Relaxed structures from a DFT study of Zr on C's site at the coherent twin boundary on (111) in C (Fd-3m)

They can include metastable forms and reference structures, such as a clean host or a free molecule. Learned potentials proposed many of the starting structures, and made any amorphous part.

A guest at one site (C431Zr), relaxed in r2SCAN:
432
Lattice="7.5515 -4.3599 0 0 8.7197 0 0 0 37.0507" pbc="T T T"
C 3.765 -2.155 1.461
C 6.291 -2.159 1.475
C 0.002 0.017 1.484
C 2.523 0.021 1.471
C 5.037 0.019 1.479
C 1.264 2.201 1.475
C 3.79 2.205 1.461
C 6.297 2.197 1.477
C 0.002 4.376 1.477
C 2.518 4.379 1.479
C 5.032 4.381 1.471
C 1.258 6.556 1.477
C 5.013 -2.875 1.962
C 1.263 -0.71 1.992
C 3.775 -0.705 1.987
C 6.294 -0.708 1.993
C 0.002 1.472 1.994
C 2.543 1.485 1.962
C 5.043 1.473 1.99
C 6.292 3.649 1.992
C 1.261 3.652 1.993
C 3.781 3.655 1.987
C 0.002 5.826 1.989
C 2.512 5.833 1.99
C 4.997 -2.869 3.475
C 1.272 -0.71 3.532
C 3.777 -0.703 3.532
C 6.291 -0.706 3.537
C 0.002 1.476 3.537
C 2.558 1.491 3.474
C 5.047 1.471 3.536
C 6.284 3.65 3.532
C 1.264 3.653 3.537
C 3.779 3.657 3.532
C 0.002 5.827 3.526
C 2.508 5.831 3.536
C 5.022 -1.426 4.038
C 3.801 0.748 4.042
C 1.334 0.765 3.988
C 0.002 2.923 4.048
C 2.533 2.934 4.038
C 3.754 5.108 4.042
C 6.221 5.125 3.988
C 2.52 -1.438 4.056
C 6.3 0.743 4.058
C 5.036 2.921 4.056
C 1.255 5.103 4.058
C 0.002 7.274 4.057
C 1.629 0.863 5.424
C 5.926 5.223 5.424
C 2.521 -1.445 5.609
C 5 -1.407 5.603
C 3.845 0.738 5.614
C 6.297 0.722 5.619
C 0.002 2.912 5.585
C 5.034 2.915 5.609
C 2.555 2.953 5.603
C 1.258 5.082 5.619
C 3.71 5.098 5.614
C 0.002 7.159 5.575
C 6.208 -2.137 6.09
C 2.611 0.013 6.107
C 5.056 0.017 6.127
C 1.347 2.223 6.09
C 3.8 2.19 6.131
C 6.301 2.176 6.134
C 0.002 4.359 6.132
C 2.499 4.377 6.127
C 4.944 4.373 6.107
C 1.255 6.536 6.134
C 3.755 6.549 6.131
Zr 0.002 0.438 6.268
C 6.272 -2.206 7.697
C 2.523 -0.005 7.694
C 5.039 -0.012 7.685
C 1.283 2.154 7.697
C 3.789 2.172 7.687
C 6.294 2.16 7.705
C 0.002 4.339 7.686
C 2.516 4.348 7.685
C 5.032 4.355 7.695
C 1.261 6.52 7.705
C 3.766 6.532 7.687
C 0.002 8.607 8.069
C 3.778 -0.738 8.209
C 6.295 -0.746 8.207
C 2.532 1.438 8.215
C 5.041 1.434 8.213
C 1.26 3.614 8.207
C 3.777 3.622 8.209
C 0.002 5.792 8.216
C 2.514 5.794 8.213
C 5.023 5.798 8.215
C 0.002 1.421 8.311
C 6.272 3.586 8.307
C 1.283 7.946 8.307
C 3.783 -0.746 9.788
C 6.295 -0.745 9.785
C 0.002 1.448 9.845
C 2.52 1.433 9.792
C 5.034 1.43 9.789
C 1.26 3.615 9.785
C 3.772 3.614 9.788
C 0.002 5.796 9.793
C 2.521 5.789 9.789
C 5.035 5.793 9.792
C 6.259 3.592 9.854
C 1.296 7.952 9.854
C 6.29 -2.193 10.322
C 2.533 -0.021 10.329
C 5.037 -0.021 10.304
C 6.286 2.149 10.331
C 1.265 2.167 10.322
C 3.776 2.16 10.306
C 0.002 4.342 10.304
C 2.518 4.339 10.304
C 5.022 4.339 10.329
C 1.269 6.508 10.331
C 3.779 6.52 10.306
C 0.002 8.691 10.356
C 5.037 -0.019 11.85
C 0.002 4.34 11.85
C 2.518 4.341 11.85
C 6.29 -2.195 11.858
C 2.528 -0.015 11.862
C 1.265 2.165 11.858
C 3.778 2.162 11.85
C 6.293 2.152 11.862
C 5.027 4.345 11.862
C 1.262 6.512 11.862
C 3.777 6.522 11.85
C 0.002 8.699 11.873
C 5.034 -1.47 12.367
C 1.264 0.71 12.373
C 3.781 0.71 12.369
C 6.294 0.704 12.369
C 0.002 2.89 12.366
C 2.521 2.89 12.367
C 5.034 2.888 12.369
C 1.261 5.064 12.369
C 3.774 5.07 12.369
C 6.291 5.07 12.373
C 0.002 7.242 12.375
C 2.521 7.247 12.369
C 5.035 -1.469 13.905
C 1.263 0.712 13.907
C 3.78 0.712 13.906
C 6.295 0.708 13.906
C 0.002 2.891 13.905
C 2.52 2.891 13.905
C 5.035 2.89 13.906
C 1.26 5.067 13.906
C 3.775 5.072 13.906
C 6.292 5.072 13.907
C 0.002 7.247 13.908
C 2.52 7.25 13.906
C 3.778 -0.741 14.418
C 6.294 -0.743 14.418
C 0.002 1.438 14.418
C 2.521 1.439 14.418
C 5.037 1.438 14.419
C 1.261 3.617 14.418
C 3.777 3.618 14.418
C 6.294 3.617 14.418
C 0.002 5.795 14.419
C 2.518 5.797 14.419
C 5.034 5.799 14.418
C 1.261 7.977 14.418
C 3.778 -0.74 15.955
C 6.295 -0.741 15.955
C 0.002 1.44 15.955
C 2.52 1.44 15.955
C 5.037 1.44 15.956
C 1.26 3.619 15.955
C 3.777 3.62 15.955
C 6.294 3.62 15.955
C 0.002 5.799 15.956
C 2.518 5.8 15.956
C 5.035 5.8 15.955
C 1.261 7.98 15.955
C 6.294 -2.193 16.467
C 2.519 -0.012 16.467
C 5.036 -0.013 16.468
C 1.261 2.167 16.467
C 3.778 2.168 16.468
C 6.295 2.167 16.468
C 0.002 4.347 16.468
C 2.519 4.347 16.468
C 5.036 4.347 16.467
C 1.26 6.527 16.468
C 3.777 6.527 16.468
C 0.002 8.707 16.467
C 6.295 -2.19 18.005
C 2.519 -0.01 18.004
C 5.036 -0.01 18.005
C 1.26 2.169 18.005
C 3.778 2.17 18.005
C 6.295 2.17 18.005
C 0.002 4.349 18.005
C 2.519 4.35 18.005
C 5.036 4.35 18.004
C 1.26 6.529 18.005
C 3.777 6.53 18.005
C 0.002 8.709 18.004
C 5.036 -1.463 18.517
C 1.26 0.717 18.516
C 3.778 0.717 18.517
C 6.295 0.717 18.517
C 0.002 2.897 18.517
C 2.519 2.897 18.517
C 5.036 2.897 18.517
C 1.26 5.077 18.517
C 3.777 5.077 18.517
C 6.295 5.077 18.516
C 0.002 7.257 18.517
C 2.519 7.257 18.517
C 5.036 -1.461 20.054
C 1.26 0.719 20.054
C 3.778 0.719 20.054
C 6.295 0.719 20.054
C 0.002 2.899 20.054
C 2.519 2.899 20.054
C 5.036 2.899 20.054
C 1.26 5.079 20.054
C 3.777 5.079 20.054
C 6.295 5.079 20.054
C 0.002 7.259 20.054
C 2.519 7.259 20.054
C 3.778 -0.733 20.566
C 6.295 -0.733 20.566
C 0.002 1.447 20.566
C 2.519 1.447 20.566
C 5.036 1.447 20.566
C 1.26 3.627 20.566
C 3.778 3.627 20.566
C 6.295 3.627 20.566
C 0.002 5.807 20.566
C 2.519 5.807 20.566
C 5.036 5.806 20.566
C 1.26 7.986 20.566
C 3.778 -0.731 22.103
C 6.295 -0.731 22.103
C 0.002 1.449 22.103
C 2.519 1.449 22.103
C 5.036 1.449 22.103
C 1.26 3.629 22.103
C 3.778 3.629 22.103
C 6.295 3.629 22.103
C 0.002 5.809 22.103
C 2.519 5.809 22.103
C 5.036 5.809 22.103
C 1.26 7.989 22.103
C 6.295 -2.184 22.615
C 2.519 -0.004 22.615
C 5.036 -0.004 22.615
C 1.26 2.176 22.615
C 3.778 2.176 22.615
C 6.295 2.176 22.615
C 0.002 4.356 22.615
C 2.519 4.356 22.615
C 5.036 4.356 22.615
C 1.26 6.536 22.615
C 3.778 6.536 22.615
C 0.002 8.716 22.615
C 3.778 -2.181 24.152
C 6.295 -2.181 24.152
C 0.002 -0.001 24.152
C 2.519 -0.001 24.152
C 5.036 -0.001 24.152
C 1.26 2.179 24.152
C 3.778 2.179 24.152
C 6.295 2.179 24.152
C 0.002 4.358 24.152
C 2.519 4.358 24.152
C 5.036 4.358 24.152
C 1.26 6.538 24.152
C 6.295 -3.634 24.664
C 2.519 -1.454 24.664
C 5.036 -1.454 24.664
C 1.26 0.726 24.664
C 3.778 0.726 24.664
C 6.295 0.726 24.664
C 0.002 2.906 24.664
C 2.519 2.906 24.664
C 5.036 2.906 24.664
C 1.26 5.086 24.664
C 3.778 5.086 24.664
C 0.002 7.266 24.664
C 6.295 -3.632 26.2
C 2.519 -1.452 26.2
C 5.036 -1.452 26.2
C 1.26 0.728 26.2
C 3.778 0.728 26.2
C 6.295 0.728 26.2
C 0.002 2.908 26.2
C 2.519 2.908 26.2
C 5.036 2.908 26.2
C 1.26 5.088 26.2
C 3.778 5.088 26.2
C 0.002 7.268 26.2
C 5.036 -2.904 26.715
C 1.26 -0.724 26.715
C 3.778 -0.724 26.715
C 6.295 -0.724 26.715
C 0.002 1.456 26.715
C 2.519 1.456 26.715
C 5.036 1.456 26.715
C 1.26 3.636 26.715
C 3.778 3.636 26.715
C 6.295 3.636 26.715
C 0.002 5.815 26.715
C 2.519 5.815 26.715
C 5.036 -2.902 28.276
C 1.26 -0.722 28.277
C 3.778 -0.722 28.277
C 6.295 -0.722 28.277
C 0.002 1.458 28.277
C 2.519 1.458 28.276
C 5.036 1.458 28.277
C 1.26 3.638 28.277
C 3.778 3.638 28.277
C 6.295 3.638 28.277
C 0.002 5.818 28.276
C 2.519 5.818 28.277
C 6.295 -3.627 28.792
C 2.519 -1.448 28.792
C 5.036 -1.448 28.792
C 1.26 0.732 28.792
C 3.778 0.732 28.792
C 6.295 0.732 28.792
C 0.002 2.912 28.792
C 2.519 2.912 28.792
C 5.036 2.912 28.792
C 1.26 5.092 28.792
C 3.778 5.092 28.792
C 0.002 7.272 28.792
C 6.295 -3.625 30.328
C 2.519 -1.445 30.328
C 5.036 -1.445 30.328
C 1.26 0.735 30.328
C 3.778 0.735 30.328
C 6.295 0.735 30.328
C 0.002 2.915 30.328
C 2.519 2.915 30.328
C 5.036 2.915 30.328
C 1.26 5.094 30.328
C 3.778 5.094 30.328
C 0.002 7.274 30.328
C 3.778 -2.171 30.84
C 6.295 -2.171 30.84
C 0.002 0.009 30.84
C 2.519 0.009 30.84
C 5.036 0.009 30.84
C 1.26 2.189 30.84
C 3.778 2.189 30.84
C 6.295 2.189 30.84
C 0.002 4.369 30.84
C 2.519 4.368 30.84
C 5.036 4.369 30.84
C 1.26 6.548 30.84
C 3.777 -2.169 32.377
C 6.295 -2.169 32.377
C 0.002 0.011 32.377
C 2.519 0.011 32.377
C 5.036 0.011 32.377
C 1.26 2.191 32.377
C 3.778 2.191 32.377
C 6.295 2.191 32.377
C 0.002 4.371 32.377
C 2.519 4.371 32.377
C 5.036 4.371 32.377
C 1.26 6.551 32.377
C 5.036 -2.895 32.89
C 1.26 -0.715 32.889
C 3.778 -0.715 32.889
C 6.295 -0.715 32.889
C 0.002 1.465 32.889
C 2.519 1.465 32.89
C 5.036 1.465 32.889
C 1.26 3.645 32.889
C 3.778 3.645 32.889
C 6.295 3.645 32.889
C 0.002 5.825 32.89
C 2.519 5.825 32.889
C 5.036 -2.893 34.427
C 1.26 -0.712 34.426
C 3.777 -0.713 34.426
C 6.295 -0.713 34.426
C 0.002 1.467 34.427
C 2.519 1.467 34.427
C 5.037 1.467 34.426
C 1.26 3.647 34.426
C 3.778 3.647 34.426
C 6.296 3.648 34.426
C 0.002 5.827 34.427
C 2.518 5.827 34.426
C 6.295 -3.619 34.939
C 2.517 -1.438 34.936
C 5.036 -1.438 34.939
C 1.26 0.741 34.939
C 3.778 0.741 34.938
C 6.295 0.741 34.939
C 0.002 2.921 34.938
C 2.519 2.921 34.939
C 5.038 2.922 34.936
C 1.26 5.101 34.939
C 3.777 5.101 34.938
C 0.002 7.281 34.939
C 6.295 -3.616 36.478
C 2.516 -1.436 36.471
C 5.035 -1.436 36.476
C 1.26 0.744 36.478
C 3.779 0.744 36.475
C 6.295 0.743 36.477
C 0.002 2.923 36.475
C 2.52 2.924 36.476
C 5.039 2.924 36.471
C 1.26 5.102 36.477
C 3.776 5.104 36.475
C 0.002 7.283 36.478
C 3.77 -2.159 36.981
C 6.295 -2.162 36.988
C 0.002 0.017 36.993
C 2.519 0.017 36.986
C 5.037 0.017 36.989
C 1.26 2.198 36.988
C 3.785 2.201 36.981
C 6.296 2.197 36.989
C 0.002 4.375 36.989
C 2.518 4.377 36.989
C 5.036 4.377 36.986
C 1.259 6.557 36.989

A guest at one site (C431Zr), relaxed in r2SCAN:
432
Lattice="7.5515 -4.3599 0 0 8.7197 0 0 0 37.0507" pbc="T T T"
C 6.291 -2.18 1.482
C 0.001 0.001 1.479
C 2.516 0 1.484
C 5.032 0.001 1.479
C 7.549 0 1.482
C 1.258 2.179 1.484
C 3.775 2.179 1.484
C 6.293 2.18 1.482
C 2.516 4.357 1.479
C 5.035 4.36 1.482
C 1.258 6.538 1.482
C 3.775 6.538 1.482
C 7.551 -2.907 1.994
C 3.775 -0.727 1.994
C 6.287 -0.724 1.99
C 2.516 1.453 2
C 5.034 1.453 1.994
C 7.551 1.453 1.996
C 1.258 3.633 1.994
C 3.775 3.633 1.994
C 6.297 3.636 1.99
C 2.516 5.807 1.99
C 5.033 5.813 1.996
C 1.258 7.993 1.994
C 7.548 -2.904 3.532
C 3.774 -0.731 3.532
C 6.283 -0.722 3.524
C 2.516 1.453 3.543
C 5.036 1.455 3.532
C 7.551 1.453 3.536
C 1.254 3.634 3.532
C 3.778 3.634 3.532
C 6.301 3.638 3.524
C 2.516 5.803 3.524
C 5.033 5.813 3.536
C 1.259 7.989 3.532
C 6.294 -3.631 4.048
C 5.03 -1.453 4.048
C 7.533 -1.444 4.029
C 6.29 0.729 4.048
C 5.051 2.916 4.029
C 1.257 5.083 4.048
C 3.776 5.083 4.048
C 2.516 7.246 4.029
C 0.003 7.267 4.048
C 1.256 0.725 4.052
C 3.777 0.725 4.052
C 2.516 2.908 4.052
C 7.524 -1.438 5.549
C 5.06 2.922 5.549
C 2.516 7.235 5.549
C 6.293 -3.628 5.592
C 5.028 -1.456 5.592
C 1.25 0.722 5.595
C 3.783 0.722 5.594
C 6.291 0.732 5.592
C 2.516 2.915 5.594
C 1.253 5.083 5.592
C 3.779 5.083 5.592
C 0.004 7.264 5.592
C 6.279 -2.175 6.104
C 2.516 -0.058 6.072
C 5.035 -0.001 6.113
C 7.539 0.009 6.104
C 1.208 2.208 6.072
C 3.825 2.208 6.072
C 6.305 2.185 6.104
C 2.516 4.361 6.113
C 5.045 4.368 6.104
C 7.549 4.359 6.113
C 1.256 6.525 6.104
C 3.777 6.525 6.104
C 2.516 -0.327 7.534
C 0.975 2.343 7.534
C 4.058 2.343 7.534
C 6.244 -2.173 7.667
C 0 0 7.66
C 5.032 0 7.66
C 7.52 0.037 7.667
C 6.34 2.187 7.667
C 2.516 4.358 7.66
C 5.064 4.397 7.667
C 1.24 6.494 7.667
C 3.792 6.494 7.667
C 7.49 -2.879 8.169
C 3.782 -0.794 8.169
C 6.277 -0.719 8.187
C 5.094 1.48 8.169
C 7.551 1.453 8.185
C 6.307 3.641 8.187
C 1.203 3.672 8.169
C 3.829 3.672 8.169
C 2.516 5.796 8.187
C 5.033 5.813 8.185
C 1.251 7.926 8.169
Zr 2.516 1.453 8.305
C 7.547 -2.901 9.776
C 3.771 -0.734 9.776
C 6.288 -0.725 9.766
C 5.037 1.459 9.776
C 7.551 1.453 9.768
C 1.25 3.633 9.776
C 3.782 3.633 9.776
C 6.296 3.635 9.766
C 2.516 5.808 9.766
C 5.033 5.813 9.768
C 1.261 7.986 9.776
C 2.516 1.453 10.201
C 7.551 -4.36 10.283
C 6.289 -2.177 10.292
C 5.033 0 10.283
C 7.546 0 10.292
C 6.295 2.183 10.292
C 2.516 4.359 10.283
C 5.038 4.36 10.292
C 1.259 6.535 10.292
C 3.773 6.535 10.292
C 2.516 -0.028 10.381
C 1.234 2.193 10.381
C 3.799 2.193 10.381
C 6.288 -2.177 11.843
C 5.033 0 11.84
C 7.546 0.001 11.843
C 6.296 2.183 11.843
C 2.516 4.359 11.84
C 5.038 4.361 11.843
C 7.551 4.359 11.84
C 1.258 6.534 11.843
C 3.774 6.534 11.843
C 2.516 -0.041 11.897
C 1.223 2.2 11.897
C 3.81 2.2 11.897
C 6.292 -3.631 12.354
C 5.031 -1.455 12.354
C 7.533 -1.443 12.386
C 1.249 0.721 12.379
C 3.784 0.721 12.379
C 6.292 0.729 12.354
C 2.516 2.916 12.379
C 5.051 2.916 12.386
C 1.256 5.084 12.354
C 3.777 5.084 12.354
C 2.516 7.245 12.386
C 0.001 7.265 12.354
C 6.293 -3.632 13.9
C 5.032 -1.454 13.9
C 7.539 -1.447 13.915
C 1.253 0.724 13.91
C 3.779 0.724 13.91
C 6.291 0.727 13.9
C 2.516 2.911 13.91
C 5.045 2.913 13.915
C 1.257 5.085 13.9
C 3.775 5.085 13.9
C 0.001 7.266 13.9
C 2.516 7.253 13.915
C 7.547 -2.905 14.42
C 3.775 -0.731 14.42
C 6.287 -0.724 14.421
C 2.516 1.453 14.417
C 5.037 1.454 14.42
C 7.551 1.453 14.412
C 1.255 3.635 14.42
C 3.778 3.635 14.42
C 6.297 3.636 14.421
C 2.516 5.807 14.421
C 5.033 5.813 14.412
C 1.257 7.989 14.42
C 7.549 -2.907 15.957
C 3.775 -0.729 15.957
C 6.289 -0.725 15.957
C 2.516 1.453 15.955
C 5.035 1.453 15.957
C 7.551 1.453 15.953
C 1.257 3.634 15.957
C 3.776 3.634 15.957
C 6.296 3.635 15.957
C 2.516 5.809 15.957
C 5.033 5.813 15.953
C 1.257 7.991 15.957
C 6.291 -2.18 16.468
C 0 0 16.47
C 2.516 -0.001 16.468
C 5.033 0 16.47
C 7.549 0 16.468
C 1.257 2.18 16.468
C 3.775 2.18 16.468
C 6.293 2.18 16.468
C 2.516 4.359 16.47
C 5.035 4.36 16.468
C 1.258 6.538 16.468
C 3.775 6.538 16.468
C 6.291 -2.18 18.006
C 0 0 18.007
C 2.516 -0.001 18.006
C 5.033 0 18.007
C 7.55 0 18.006
C 1.258 2.18 18.006
C 3.775 2.18 18.006
C 6.293 2.18 18.006
C 2.516 4.359 18.007
C 5.034 4.36 18.006
C 1.258 6.539 18.006
C 3.775 6.539 18.006
C 6.292 -3.633 18.518
C 5.033 -1.454 18.518
C 7.55 -1.454 18.518
C 1.258 0.726 18.518
C 3.775 0.726 18.518
C 6.292 0.727 18.518
C 2.516 2.906 18.518
C 5.034 2.906 18.518
C 1.258 5.086 18.518
C 3.775 5.086 18.518
C -0.001 7.266 18.518
C 2.516 7.266 18.518
C 6.292 -3.633 20.056
C 5.033 -1.454 20.056
C 7.551 -1.454 20.056
C 1.258 0.726 20.056
C 3.775 0.726 20.056
C 6.292 0.726 20.056
C 2.516 2.906 20.056
C 5.034 2.906 20.056
C 1.258 5.086 20.056
C 3.775 5.086 20.056
C -0.001 7.266 20.056
C 2.516 7.266 20.056
C 7.551 -2.907 20.568
C 1.258 -0.727 20.568
C 3.775 -0.727 20.568
C 6.292 -0.727 20.568
C 2.516 1.453 20.568
C 5.033 1.453 20.568
C 7.551 1.453 20.568
C 1.258 3.633 20.568
C 3.775 3.633 20.568
C 6.292 3.633 20.568
C 2.516 5.813 20.568
C 5.033 5.813 20.568
C 7.551 -2.907 22.106
C 3.775 -0.727 22.106
C 6.292 -0.727 22.106
C 2.516 1.453 22.106
C 5.033 1.453 22.106
C 7.551 1.453 22.106
C 1.258 3.633 22.106
C 3.775 3.633 22.106
C 6.292 3.633 22.106
C 2.516 5.813 22.106
C 5.033 5.813 22.106
C 1.258 7.993 22.106
C 6.292 -2.18 22.618
C 2.516 0 22.618
C 5.033 0 22.618
C 7.551 0 22.618
C 1.258 2.18 22.618
C 3.775 2.18 22.618
C 6.292 2.18 22.618
C 2.516 4.359 22.618
C 5.033 4.359 22.618
C 7.551 4.359 22.618
C 1.258 6.539 22.618
C 3.775 6.539 22.618
C 6.292 -2.18 24.155
C 2.516 0 24.155
C 5.033 0 24.155
C 7.551 0 24.155
C 1.258 2.18 24.155
C 3.775 2.18 24.155
C 6.292 2.18 24.155
C 2.516 4.359 24.155
C 5.033 4.359 24.155
C 7.551 4.359 24.155
C 1.258 6.539 24.155
C 3.775 6.539 24.155
C 5.033 -1.454 24.668
C 7.551 -1.454 24.668
C 1.258 0.726 24.668
C 3.775 0.726 24.668
C 6.292 0.726 24.668
C 2.516 2.906 24.668
C 5.033 2.906 24.668
C 7.551 2.906 24.668
C 1.258 5.086 24.668
C 3.775 5.086 24.668
C 6.292 5.086 24.668
C 2.516 7.266 24.668
C 5.033 -1.454 26.204
C 7.551 -1.454 26.204
C 1.258 0.726 26.204
C 3.775 0.726 26.204
C 6.292 0.726 26.204
C 2.516 2.906 26.204
C 5.033 2.906 26.204
C 7.551 2.906 26.204
C 1.258 5.086 26.204
C 3.775 5.086 26.204
C 6.292 5.086 26.204
C 2.516 7.266 26.204
C 7.551 -2.907 26.72
C 3.775 -0.727 26.72
C 6.292 -0.727 26.72
C 2.516 1.453 26.72
C 5.033 1.453 26.72
C 7.551 1.453 26.72
C 1.258 3.633 26.72
C 3.775 3.633 26.72
C 6.292 3.633 26.72
C 2.516 5.813 26.72
C 5.033 5.813 26.72
C 1.258 7.993 26.72
C 7.551 -2.907 28.281
C 3.775 -0.727 28.281
C 6.292 -0.727 28.281
C 2.516 1.453 28.281
C 5.033 1.453 28.281
C 7.551 1.453 28.281
C 1.258 3.633 28.281
C 3.775 3.633 28.281
C 6.292 3.633 28.281
C 2.516 5.813 28.281
C 5.033 5.813 28.281
C 1.258 7.993 28.281
C 5.033 -1.454 28.797
C 7.551 -1.454 28.797
C 1.258 0.726 28.797
C 3.775 0.726 28.797
C 6.292 0.726 28.797
C 2.516 2.906 28.797
C 5.033 2.906 28.797
C 7.551 2.906 28.797
C 1.258 5.086 28.797
C 3.775 5.086 28.797
C 6.292 5.086 28.797
C 2.516 7.266 28.797
C 5.033 -1.454 30.334
C 7.551 -1.454 30.333
C 1.258 0.726 30.333
C 3.775 0.726 30.333
C 6.292 0.726 30.334
C 2.516 2.906 30.333
C 5.033 2.906 30.333
C 7.551 2.906 30.334
C 1.258 5.086 30.334
C 3.775 5.086 30.334
C 6.292 5.086 30.334
C 2.516 7.266 30.333
C 6.292 -2.18 30.846
C 2.516 0 30.846
C 5.033 0 30.846
C 7.551 0 30.846
C 1.258 2.18 30.846
C 3.775 2.18 30.846
C 6.292 2.18 30.846
C 2.516 4.359 30.846
C 5.033 4.359 30.846
C 7.551 4.359 30.846
C 1.258 6.539 30.846
C 3.775 6.539 30.846
C 6.292 -2.18 32.383
C 2.516 0 32.383
C 5.033 0 32.383
C 7.551 0 32.383
C 1.258 2.18 32.383
C 3.775 2.18 32.383
C 6.292 2.18 32.383
C 2.516 4.359 32.383
C 5.033 4.359 32.383
C 7.551 4.359 32.383
C 1.258 6.539 32.383
C 3.775 6.539 32.383
C 7.551 -2.907 32.896
C 3.775 -0.727 32.896
C 6.292 -0.727 32.896
C 2.516 1.453 32.895
C 5.033 1.453 32.896
C 7.551 1.453 32.896
C 1.258 3.633 32.896
C 3.775 3.633 32.896
C 6.292 3.633 32.896
C 2.516 5.813 32.896
C 5.033 5.813 32.896
C 1.258 7.993 32.896
C 7.551 -2.907 34.433
C 1.258 -0.727 34.433
C 3.775 -0.727 34.433
C 6.292 -0.727 34.433
C 2.516 1.453 34.433
C 5.033 1.453 34.433
C 7.551 1.453 34.433
C 1.258 3.633 34.433
C 3.775 3.633 34.433
C 6.292 3.633 34.433
C 2.516 5.813 34.433
C 5.033 5.813 34.433
C 6.292 -3.634 34.945
C 2.516 -1.454 34.946
C 5.033 -1.454 34.945
C 7.551 -1.454 34.946
C 1.258 0.726 34.945
C 3.775 0.726 34.945
C 6.292 0.726 34.945
C 2.516 2.906 34.945
C 5.033 2.906 34.946
C 7.551 2.906 34.945
C 1.258 5.086 34.945
C 3.775 5.086 34.945
C 6.292 -3.633 36.483
C 5.033 -1.454 36.483
C 7.551 -1.454 36.484
C 1.258 0.727 36.483
C 3.774 0.727 36.483
C 6.292 0.726 36.483
C 2.516 2.906 36.483
C 5.033 2.906 36.484
C 1.258 5.086 36.483
C 3.775 5.086 36.483
C -0.001 7.266 36.483
C 2.516 7.266 36.484
C 6.292 -2.18 36.995
C 0 0 36.994
C 2.516 0 36.996
C 5.032 0 36.994
C 7.55 0 36.995
C 1.258 2.179 36.996
C 3.775 2.179 36.996
C 6.292 2.18 36.995
C 2.516 4.358 36.994
C 5.034 4.36 36.995
C 1.258 6.539 36.995
C 3.775 6.539 36.995
